Relaxed structures from a DFT study of H2 adsorbed on Co/Si-terminated CoSi(100)

They can include metastable forms and reference structures, such as a clean host or a free molecule. Learned potentials proposed many of the starting structures, and made any amorphous part.

A slab (Co48H2Si48), relaxed in rev-vdW-DF2 with the first 48 atoms held:
98
Lattice="12.4992 0 0 -3.1248 9.3744 0 0 0 22.5" pbc="T T F"
Co 0 2.219 6
Co 6.25 2.219 6
Co 3.125 5.344 6
Co 9.374 5.344 6
Co 0 8.469 6
Co 6.25 8.469 6
Si 0.983 0 6.055
Si 7.232 0 6.055
Si 4.107 3.125 6.055
Si 10.357 3.125 6.055
Si 0.983 6.25 6.055
Si 7.232 6.25 6.055
Si 4.687 0.58 6.874
Si 10.937 0.58 6.874
Co 2.468 1.562 6.929
Co 8.718 1.562 6.929
Si 1.562 3.704 6.874
Si 7.812 3.704 6.874
Co -0.657 4.687 6.929
Co 5.593 4.687 6.929
Si -1.562 6.829 6.874
Si 4.687 6.829 6.874
Co 2.468 7.812 6.929
Co 8.718 7.812 6.929
Co 4.687 2.468 8.21
Co 10.937 2.468 8.21
Co 1.562 5.593 8.21
Co 7.812 5.593 8.21
Co -1.562 8.718 8.21
Co 4.687 8.718 8.21
Si 0.58 1.562 8.264
Si 6.829 1.562 8.264
Si 3.704 4.687 8.264
Si 9.954 4.687 8.264
Si 0.58 7.812 8.264
Si 6.829 7.812 8.264
Co 5.344 0 9.139
Co 11.594 0 9.139
Si 3.125 0.983 9.084
Si 9.374 0.983 9.084
Co 2.219 3.125 9.139
Co 8.469 3.125 9.139
Si 0 4.107 9.084
Si 6.25 4.107 9.084
Co -0.906 6.25 9.139
Co 5.344 6.25 9.139
Si 3.125 7.232 9.084
Si 9.374 7.232 9.084
Co 0.011 2.214 10.425
Co 6.266 2.215 10.423
Co 3.139 5.339 10.423
Co 9.386 5.341 10.427
Co 0.012 8.478 10.431
Co 6.262 8.466 10.427
Si 0.985 0.003 10.499
Si 4.111 3.127 10.487
Si 10.357 3.12 10.491
Si 0.985 6.248 10.486
Si 7.232 6.248 10.493
Si 4.111 9.372 10.493
Si 4.707 0.567 11.297
Si 10.944 0.569 11.305
Co 8.739 1.536 11.314
Si 1.575 3.696 11.31
Si 7.818 3.693 11.304
Co -0.646 4.665 11.299
Co 5.611 4.66 11.308
Si -1.558 6.823 11.305
Si 4.693 6.815 11.304
Co 2.485 7.78 11.31
Co 8.735 7.786 11.314
Co 2.474 1.563 11.351
Co 4.742 2.482 12.595
Co 10.988 2.494 12.617
Co 1.603 5.594 12.6
Co 7.854 5.613 12.61
Co -1.515 8.737 12.62
Co 4.731 8.734 12.61
Si 0.6 1.534 12.841
Si 6.862 1.543 12.846
Si 3.728 4.65 12.84
Si 9.977 4.674 12.835
Si 0.617 7.776 12.843
Si 6.854 7.79 12.843
Co 8.463 3.072 13.41
Si 0.069 4.08 13.444
Co -0.914 6.194 13.415
Co 5.328 6.19 13.408
Co 2.221 9.315 13.401
Co 8.458 9.321 13.412
Si 3.246 0.912 13.457
Si 9.472 0.944 13.475
Co 2.225 3.03 13.521
Si 6.344 4.068 13.472
Si 3.22 7.183 13.47
Si 9.469 7.194 13.478
H 2.433 2.637 15.071
H 2.225 3.489 15.064

A slab (Co48H2Si48), relaxed in rev-vdW-DF2 with the first 48 atoms held:
98
Lattice="12.4992 0 0 -3.1248 9.3744 0 0 0 22.5" pbc="T T F"
Co 0 2.219 6
Co 6.25 2.219 6
Co 3.125 5.344 6
Co 9.374 5.344 6
Co 0 8.469 6
Co 6.25 8.469 6
Si 0.983 0 6.055
Si 7.232 0 6.055
Si 4.107 3.125 6.055
Si 10.357 3.125 6.055
Si 0.983 6.25 6.055
Si 7.232 6.25 6.055
Si 4.687 0.58 6.874
Si 10.937 0.58 6.874
Co 2.468 1.562 6.929
Co 8.718 1.562 6.929
Si 1.562 3.704 6.874
Si 7.812 3.704 6.874
Co -0.657 4.687 6.929
Co 5.593 4.687 6.929
Si -1.562 6.829 6.874
Si 4.687 6.829 6.874
Co 2.468 7.812 6.929
Co 8.718 7.812 6.929
Co 4.687 2.468 8.21
Co 10.937 2.468 8.21
Co 1.562 5.593 8.21
Co 7.812 5.593 8.21
Co -1.562 8.718 8.21
Co 4.687 8.718 8.21
Si 0.58 1.562 8.264
Si 6.829 1.562 8.264
Si 3.704 4.687 8.264
Si 9.954 4.687 8.264
Si 0.58 7.812 8.264
Si 6.829 7.812 8.264
Co 5.344 0 9.139
Co 11.594 0 9.139
Si 3.125 0.983 9.084
Si 9.374 0.983 9.084
Co 2.219 3.125 9.139
Co 8.469 3.125 9.139
Si 0 4.107 9.084
Si 6.25 4.107 9.084
Co -0.906 6.25 9.139
Co 5.344 6.25 9.139
Si 3.125 7.232 9.084
Si 9.374 7.232 9.084
Co 0.014 2.215 10.423
Co 6.261 2.217 10.427
Co 3.138 5.341 10.427
Co 9.387 5.354 10.431
Co 0.017 8.464 10.423
Co 6.262 8.464 10.425
Si 0.986 0.003 10.487
Si 4.108 3.124 10.493
Si 10.359 3.123 10.487
Si 0.986 6.247 10.493
Si 7.235 6.253 10.499
Si 4.108 9.37 10.492
Si 4.694 0.569 11.304
Si 10.95 0.572 11.311
Co 2.487 1.535 11.308
Co 8.729 1.541 11.299
Si 1.569 3.691 11.303
Si 7.817 3.699 11.305
Co -0.639 4.655 11.31
Co 5.611 4.662 11.313
Si -1.542 6.817 11.297
Si 4.695 6.82 11.305
Co 2.49 7.786 11.314
Co 8.724 7.813 11.351
Co 4.73 2.489 12.61
Co 10.979 2.47 12.601
Co 1.607 5.61 12.61
Co 7.86 5.613 12.62
Co -1.506 8.732 12.594
Co 4.74 8.744 12.618
Si 0.604 1.526 12.84
Si 6.853 1.551 12.836
Si 3.73 4.666 12.843
Si 9.993 4.652 12.843
Si 0.614 7.794 12.846
Si 6.851 7.785 12.843
Si 9.445 0.956 13.445
Co 2.204 3.066 13.407
Co 8.462 3.071 13.415
Co -0.902 6.191 13.401
Co 5.334 6.197 13.412
Co 2.215 9.323 13.41
Si 3.221 0.944 13.472
Si 0.096 4.059 13.47
Si 6.345 4.07 13.477
Si 3.223 7.195 13.475
Si 9.497 7.162 13.456
Co 8.477 9.28 13.524
H 11.604 0.369 15.064
H 8.682 8.89 15.076
